Relaxed structures: HgP2

In HgP2, one P atom in 32 (next to 2 P) was replaced by Sb, Te or Pb. All runs used one cell of 48 atoms, in which the atoms and the lattice relaxed.

HgP2 (P43212), relaxed in r2SCAN:
{"group": "P4_32_12", "cell": {"a": 5.293, "c": 19.739}, "sites": [["Hg", "8b", 0.1298, 0.3485, 0.2046], ["P", "8b", 0.0179, 0.0194, 0.6257], ["P", "8b", 0.1891, 0.7076, 0.4343]]}

HgP2 (P43212), relaxed in PBE0:
{"group": "P4_32_12", "cell": {"a": 5.285, "c": 19.723}, "sites": [["Hg", "8b", 0.1336, 0.3461, 0.2037], ["P", "8b", 0.016, 0.0208, 0.6256], ["P", "8b", 0.1883, 0.7053, 0.4345]]}

Sb substituting for P (next to 2 P) in HgP2 (P43212), 1 in 32, relaxed in r2SCAN:
48
Lattice="-5.3315 5.3187 -0.0031 -5.3287 -5.316 0.0036 5.3293 -0.0139 19.7903" pbc="T T T"
Hg -7.329 0.795 0.898
Hg -1.95 0.791 0.937
P -9.113 -1.006 1.321
P -3.752 -1.011 1.297
P -2.759 -2.559 2.461
P -5.424 -0.116 2.451
P -0.092 -0.12 2.524
P -2.76 2.763 2.458
P -6.429 -1.646 3.626
P -1.105 -1.678 3.655
Hg -4.641 -3.443 4.047
Hg -4.65 1.825 4.011
Hg -7.181 -0.65 5.806
Hg -1.865 -0.721 5.853
P -3.664 -4.202 6.233
P -3.685 1.067 6.2
P -2.769 2.74 7.32
P -5.227 0.094 7.395
P 0.12 0.085 7.368
P -2.774 -2.573 7.452
P -4.274 3.756 8.514
P -4.349 -1.578 8.575
Hg -0.854 1.967 8.91
Hg -6.084 2.001 8.986
Hg 2.11 -0.72 10.618
Hg -3.439 -0.849 10.795
P -1.748 1.069 11.071
P -1.521 -4.239 11.202
P -2.631 2.601 12.312
P -2.504 -2.698 12.409
Sb 0.09 -0.005 12.384
P -5.267 0.102 12.38
P -4.198 1.593 13.544
P 1.184 1.815 13.644
Hg -0.78 3.485 13.926
Hg -0.65 -2.052 14.172
Hg -3.449 0.623 15.745
Hg 1.865 0.737 15.808
P -1.666 -1.154 16.238
P -1.682 4.219 16.158
P -5.44 -0.12 17.309
P -0.103 -0.107 17.337
P -2.564 2.538 17.316
P -2.547 -2.774 17.458
P -0.968 -3.792 18.543
P -1.028 1.541 18.498
Hg 0.845 -1.994 18.891
Hg 0.76 3.335 18.924

Sb substituting for P (next to 2 P) in HgP2 (P43212), 1 in 32, relaxed in PBEsol:
48
Lattice="-5.2918 5.2793 -0.0027 -5.2885 -5.2759 0.0029 5.2897 -0.0121 19.6499" pbc="T T T"
Hg -7.269 0.8 0.909
Hg -1.938 0.795 0.944
P -9.042 -0.988 1.293
P -3.723 -0.993 1.271
P -2.746 -2.548 2.445
P -5.391 -0.104 2.434
P -2.749 2.734 2.442
P -0.099 -0.107 2.502
P -1.095 -1.671 3.646
P -6.38 -1.643 3.618
Hg -4.605 -3.427 4.001
Hg -4.616 1.809 3.969
Hg -7.12 -0.651 5.783
Hg -1.842 -0.71 5.824
P -3.649 1.059 6.138
P -3.628 -4.173 6.171
P -5.198 0.101 7.342
P 0.108 0.096 7.319
P -2.742 2.728 7.271
P -2.743 -2.544 7.393
P -4.324 -1.567 8.53
P -4.256 3.727 8.473
Hg -0.852 1.955 8.835
Hg -6.057 1.982 8.9
Hg -3.18 4.53 10.556
Hg -3.411 -0.848 10.731
P -1.736 1.053 10.976
P -1.511 -4.219 11.102
P -2.594 2.594 12.231
P -2.48 -2.671 12.317
Sb 0.097 -0.015 12.292
P -5.217 0.092 12.29
P -4.166 1.591 13.463
P 1.17 1.808 13.563
Hg -0.759 3.468 13.822
Hg -0.66 -2.034 14.054
Hg -3.435 0.632 15.653
Hg 1.843 0.727 15.707
P -1.677 4.193 16.027
P -1.666 -1.138 16.106
P -5.389 -0.121 17.189
P -0.092 -0.111 17.214
P -2.554 2.517 17.195
P -2.54 -2.76 17.329
P -0.955 -3.757 18.428
P -1.01 1.535 18.384
Hg 0.84 -1.973 18.744
Hg 0.767 3.315 18.772

Sb substituting for P (next to 2 P) in HgP2 (P43212), 1 in 32, relaxed in PBE0:
48
Lattice="-5.3253 5.3112 -0.0031 -5.3226 -5.3085 0.0028 5.3245 -0.0122 19.7724" pbc="T T T"
Hg -7.295 0.808 0.917
Hg -1.935 0.804 0.949
P -9.088 -1 1.313
P -3.739 -1.005 1.293
P -2.746 -2.546 2.46
P -5.408 -0.123 2.453
P -0.083 -0.125 2.513
P -2.748 2.767 2.458
P -6.411 -1.65 3.629
P -1.092 -1.676 3.652
Hg -4.615 -3.456 4.023
Hg -4.624 1.816 3.992
Hg -7.161 -0.676 5.824
Hg -1.849 -0.733 5.861
P -3.656 -4.21 6.224
P -3.675 1.058 6.192
P -2.775 2.728 7.323
P -2.778 -2.577 7.437
P -5.213 0.085 7.387
P 0.127 0.076 7.366
P -4.279 3.738 8.518
P -4.346 -1.585 8.568
Hg -0.859 1.944 8.887
Hg -6.099 1.975 8.956
Hg 2.085 -0.766 10.649
Hg -3.451 -0.848 10.797
P -1.753 1.065 11.062
P -1.536 -4.25 11.183
P -2.626 2.589 12.318
P -2.517 -2.707 12.384
Sb 0.078 0.014 12.369
P -5.264 0.114 12.367
P -4.21 1.607 13.537
P 1.176 1.811 13.634
Hg -0.771 3.497 13.905
Hg -0.69 -2.019 14.112
Hg -3.459 0.656 15.753
Hg 1.854 0.744 15.809
P -1.677 4.223 16.142
P -1.669 -1.137 16.209
P -5.438 -0.106 17.297
P -0.11 -0.098 17.317
P -2.549 2.548 17.306
P -2.537 -2.76 17.427
P -0.967 -3.772 18.525
P -1.016 1.551 18.485
Hg 0.848 -1.968 18.858
Hg 0.783 3.35 18.885

Sb substituting for P (next to 2 P) in HgP2 (P43212), 1 in 32, relaxed in HSE06:
48
Lattice="-5.3296 5.3154 -0.0032 -5.3269 -5.3127 0.0027 5.3292 -0.0124 19.7834" pbc="T T T"
Hg -7.302 0.809 0.917
Hg -1.938 0.805 0.949
P -9.096 -1 1.314
P -3.743 -1.005 1.294
P -2.749 -2.548 2.461
P -5.414 -0.123 2.454
P -0.084 -0.126 2.514
P -2.751 2.77 2.459
P -6.417 -1.652 3.631
P -1.093 -1.678 3.654
Hg -4.62 -3.459 4.026
Hg -4.629 1.818 3.995
Hg -7.167 -0.676 5.827
Hg -1.85 -0.732 5.864
P -3.658 -4.213 6.228
P -3.678 1.06 6.196
P -2.778 2.732 7.327
P -2.78 -2.578 7.441
P -5.217 0.086 7.391
P 0.127 0.078 7.37
P -4.283 3.742 8.522
P -4.35 -1.585 8.572
Hg -0.86 1.948 8.893
Hg -6.105 1.978 8.961
Hg 2.089 -0.767 10.653
Hg -3.452 -0.849 10.802
P -1.754 1.065 11.068
P -1.536 -4.254 11.19
P -2.626 2.591 12.324
P -2.517 -2.71 12.391
Sb 0.081 0.013 12.375
P -5.267 0.114 12.374
P -4.213 1.608 13.544
P 1.178 1.812 13.641
Hg -0.77 3.499 13.914
Hg -0.689 -2.021 14.121
Hg -3.461 0.655 15.761
Hg 1.856 0.743 15.817
P -1.67 -1.138 16.219
P -1.678 4.225 16.151
P -5.442 -0.108 17.307
P -0.11 -0.1 17.327
P -2.55 2.548 17.316
P -2.538 -2.764 17.437
P -0.967 -3.776 18.535
P -1.016 1.551 18.495
Hg 0.85 -1.972 18.869
Hg 0.785 3.351 18.896

Te substituting for P (next to 2 P) in HgP2 (P43212), 1 in 32, relaxed in r2SCAN:
48
Lattice="-5.3378 5.3132 -0.0099 -5.3391 -5.3145 0.017 5.3253 -0.0493 19.8218" pbc="T T T"
Hg -7.339 0.797 0.907
Hg -1.96 0.79 0.932
P -9.128 -1.001 1.329
P -3.76 -1.011 1.306
P -2.763 -2.552 2.478
P -5.433 -0.113 2.459
P -0.097 -0.111 2.523
P -2.764 2.766 2.455
P -6.44 -1.643 3.636
P -1.104 -1.666 3.666
Hg -4.652 1.834 4.011
Hg -4.649 -3.438 4.06
Hg -7.204 -0.641 5.806
Hg -1.875 -0.712 5.861
P -3.701 1.074 6.208
P -3.677 -4.196 6.252
P -2.777 2.746 7.32
P -5.244 0.1 7.402
P 0.119 0.095 7.384
P -2.774 -2.569 7.467
P -4.286 3.754 8.521
P -4.355 -1.573 8.579
Hg -0.85 1.991 8.912
Hg -6.089 1.994 9.011
Hg -3.035 4.599 10.507
Hg -3.505 -0.859 10.815
P -1.837 1.111 11.053
P -1.519 -4.178 11.262
Te -0.074 -0.189 12.293
P -5.327 0.046 12.419
P -2.629 2.632 12.356
P -2.49 -2.636 12.477
P -4.18 1.514 13.538
P 1.203 1.67 13.55
Hg -0.669 3.33 14.021
Hg -0.567 -2.293 14.451
Hg -3.499 0.605 15.806
Hg 1.828 0.704 15.793
P -1.709 4.174 16.169
P -1.699 -1.167 16.299
P -5.482 -0.165 17.347
P -0.11 -0.14 17.385
P -2.585 2.506 17.352
P -2.587 -2.811 17.485
P -1.048 1.506 18.535
P -1.004 -3.826 18.576
Hg 0.816 -2.044 18.944
Hg 0.738 3.293 18.961

Te substituting for P (next to 2 P) in HgP2 (P43212), 1 in 32, relaxed in PBEsol:
48
Lattice="-5.2953 5.2704 -0.0087 -5.2968 -5.2719 0.0155 5.2835 -0.044 19.6793" pbc="T T T"
Hg -7.277 0.8 0.914
Hg -1.947 0.794 0.938
P -9.053 -0.983 1.301
P -3.73 -0.993 1.28
P -5.399 -0.099 2.442
P -2.751 2.735 2.44
P -2.749 -2.541 2.46
P -0.104 -0.096 2.5
P -6.388 -1.637 3.629
P -1.094 -1.657 3.655
Hg -4.611 -3.419 4.013
Hg -4.614 1.817 3.97
Hg -1.848 -0.699 5.833
Hg -7.138 -0.642 5.786
P -3.661 1.066 6.147
P -3.641 -4.163 6.189
P -5.211 0.107 7.35
P 0.105 0.108 7.337
P -2.748 2.735 7.274
P -2.739 -2.539 7.405
P -4.324 -1.559 8.534
P -4.268 3.724 8.483
Hg -0.848 1.982 8.839
Hg -6.061 1.975 8.925
Hg -3.025 4.518 10.477
Hg -3.448 -0.843 10.739
P -1.808 1.101 10.968
P -1.51 -4.162 11.157
Te -0.054 -0.201 12.219
P -5.268 0.026 12.315
P -2.592 2.624 12.284
P -2.463 -2.611 12.379
P -4.149 1.505 13.454
P 1.188 1.66 13.472
Hg -0.655 3.331 13.9
Hg -0.61 -2.272 14.304
Hg -3.483 0.619 15.71
Hg 1.812 0.695 15.695
P -1.698 4.149 16.035
P -1.7 -1.146 16.164
P -5.427 -0.161 17.227
P -2.573 2.489 17.228
P -0.098 -0.142 17.255
P -2.581 -2.793 17.353
P -1.028 1.502 18.417
P -0.99 -3.784 18.459
Hg 0.813 -2.016 18.792
Hg 0.745 3.274 18.808

Te substituting for P (next to 2 P) in HgP2 (P43212), 1 in 32, relaxed in HSE06:
48
Lattice="-5.3275 5.2988 -0.0115 -5.3382 -5.3095 0.0173 5.322 -0.0481 19.7954" pbc="T T T"
Hg -7.315 0.797 0.923
Hg -1.95 0.794 0.943
P -9.113 -1.009 1.322
P -3.756 -1.014 1.304
P -2.76 -2.547 2.481
P -5.428 -0.13 2.46
P -0.095 -0.123 2.512
P -2.757 2.761 2.456
P -6.434 -1.655 3.64
P -1.101 -1.669 3.663
Hg -4.637 -3.459 4.039
Hg -4.634 1.811 3.992
Hg -7.182 -0.671 5.831
Hg -1.86 -0.727 5.875
P -3.677 -4.201 6.247
P -3.693 1.061 6.2
P -2.786 2.732 7.317
P -5.235 0.099 7.397
P 0.121 0.095 7.385
P -2.786 -2.571 7.452
P -4.284 3.743 8.523
P -4.36 -1.573 8.571
Hg -0.862 1.982 8.893
Hg -6.104 1.992 8.992
Hg -3.034 4.548 10.543
Hg -3.488 -0.844 10.8
P -1.827 1.109 11.057
P -1.53 -4.181 11.245
Te -0.095 -0.239 12.244
P -5.309 0.057 12.397
P -2.617 2.625 12.374
P -2.506 -2.633 12.458
P -4.185 1.527 13.53
P 1.187 1.655 13.509
Hg -0.629 3.347 13.998
Hg -0.609 -2.241 14.365
Hg -3.498 0.608 15.79
Hg 1.821 0.706 15.754
P -1.699 4.164 16.148
P -1.697 -1.166 16.272
P -5.478 -0.165 17.324
P -2.566 2.497 17.329
P -2.577 -2.818 17.444
P -0.113 -0.14 17.355
P -1.034 1.503 18.515
P -1.002 -3.817 18.555
Hg 0.827 -2.026 18.894
Hg 0.771 3.296 18.903

Pb substituting for P (next to 2 P) in HgP2 (P43212), 1 in 32, relaxed in r2SCAN:
48
Lattice="-5.3385 5.3014 -0.0107 -5.3305 -5.2934 0.0057 5.3437 -0.0343 19.878" pbc="T T T"
Hg -7.342 0.804 0.897
Hg -1.944 0.794 0.945
P -9.124 -0.992 1.334
P -3.749 -1.004 1.307
P -5.429 -0.105 2.443
P -2.76 -2.544 2.485
P -0.092 -0.109 2.545
P -2.764 2.759 2.469
P -6.434 -1.624 3.632
P -1.103 -1.666 3.678
Hg -4.657 1.816 4.012
Hg -4.644 -3.412 4.073
Hg -7.194 -0.61 5.797
Hg -1.867 -0.728 5.883
P -3.697 1.057 6.2
P -3.669 -4.163 6.265
P -2.771 2.738 7.287
P -5.24 0.102 7.411
P 0.119 0.101 7.4
P -2.777 -2.555 7.507
P -4.259 3.75 8.504
P -4.372 -1.566 8.605
Hg -0.891 1.979 8.94
Hg -6.064 2.001 9.027
Hg -3.004 4.633 10.465
Hg -3.503 -0.814 10.835
P -1.823 1.09 11.065
P -1.465 -4.168 11.292
Pb 0.097 -0.237 12.276
P -2.64 2.611 12.372
P -2.543 -2.676 12.519
P -5.291 0.073 12.475
P -4.178 1.555 13.61
P 1.17 1.706 13.702
Hg -0.734 3.349 14.041
Hg -0.637 -2.136 14.336
Hg -3.445 0.604 15.827
Hg 1.88 0.73 15.872
P -1.681 4.185 16.233
P -1.657 -1.162 16.352
P -5.438 -0.139 17.391
P -0.083 -0.118 17.433
P -2.56 2.513 17.401
P -2.54 -2.785 17.564
P -0.952 -3.797 18.64
P -1.023 1.522 18.588
Hg 0.864 -2.004 18.986
Hg 0.765 3.31 19.019

Pb substituting for P (next to 2 P) in HgP2 (P43212), 1 in 32, relaxed in PBEsol:
48
Lattice="-5.2975 5.2624 -0.0101 -5.2891 -5.2539 0.0035 5.3056 -0.0292 19.7334" pbc="T T T"
Hg -7.278 0.811 0.907
Hg -1.932 0.8 0.952
P -9.051 -0.972 1.303
P -3.719 -0.985 1.279
P -5.395 -0.092 2.426
P -2.745 -2.532 2.466
P -0.099 -0.094 2.521
P -2.753 2.731 2.452
P -6.384 -1.619 3.623
P -1.093 -1.657 3.667
Hg -4.606 -3.396 4.026
Hg -4.622 1.803 3.97
Hg -7.128 -0.613 5.777
Hg -1.837 -0.711 5.854
P -3.659 1.051 6.137
P -3.631 -4.134 6.199
P -2.748 2.73 7.241
P -2.743 -2.525 7.441
P -5.206 0.109 7.357
P 0.106 0.116 7.353
P -4.245 3.723 8.468
P -4.339 -1.552 8.559
Hg -6.043 1.982 8.935
Hg -0.888 1.977 8.858
Hg -2.968 4.524 10.433
Hg -3.454 -0.831 10.771
P -1.798 1.069 10.967
P -1.457 -4.157 11.181
Pb 0.106 -0.227 12.201
P -2.598 2.598 12.282
P -2.511 -2.653 12.423
P -5.235 0.06 12.369
P -4.145 1.551 13.519
P 1.154 1.714 13.623
Hg -0.723 3.364 13.921
Hg -0.655 -2.128 14.211
Hg -3.425 0.619 15.728
Hg 1.858 0.727 15.773
P -1.674 4.167 16.097
P -1.653 -1.143 16.213
P -5.383 -0.134 17.263
P -0.068 -0.12 17.304
P -2.546 2.497 17.273
P -2.53 -2.765 17.43
P -0.935 -3.758 18.518
P -1.001 1.521 18.467
Hg 0.863 -1.981 18.835
Hg 0.774 3.296 18.863

Pb substituting for P (next to 2 P) in HgP2 (P43212), 1 in 32, relaxed in HSE06:
48
Lattice="-5.3394 5.305 -0.009 -5.3298 -5.2953 0.0031 5.3456 -0.0272 19.8588" pbc="T T T"
Hg -7.315 0.82 0.916
Hg -1.935 0.81 0.959
P -9.11 -0.984 1.324
P -3.742 -0.997 1.302
P -5.42 -0.112 2.448
P -2.751 -2.535 2.478
P -0.084 -0.116 2.53
P -2.758 2.771 2.468
P -6.424 -1.632 3.634
P -1.093 -1.667 3.671
Hg -4.625 -3.433 4.044
Hg -4.64 1.816 3.997
Hg -7.18 -0.644 5.821
Hg -1.854 -0.731 5.885
P -3.661 -4.181 6.248
P -3.692 1.056 6.197
P -2.788 2.737 7.303
P -5.23 0.095 7.404
P 0.127 0.093 7.39
P -2.784 -2.561 7.479
P -4.279 3.745 8.517
P -4.371 -1.577 8.592
Hg -0.891 1.956 8.906
Hg -6.101 1.984 8.992
Hg -3.056 4.538 10.553
Hg -3.494 -0.819 10.823
P -1.811 1.081 11.052
P -1.498 -4.202 11.257
Pb 0.084 -0.174 12.316
P -5.286 0.093 12.438
P -2.624 2.596 12.372
P -2.543 -2.689 12.483
P -4.191 1.573 13.589
P 1.169 1.755 13.712
Hg -0.73 3.416 14.007
Hg -0.682 -2.133 14.282
Hg -3.457 0.648 15.832
Hg 1.87 0.744 15.875
P -1.679 4.21 16.217
P -1.662 -1.142 16.319
P -5.442 -0.114 17.376
P -0.091 -0.105 17.41
P -2.546 2.537 17.388
P -2.531 -2.768 17.533
P -0.951 -3.775 18.62
P -1.011 1.542 18.57
Hg 0.868 -1.977 18.951
Hg 0.788 3.337 18.979
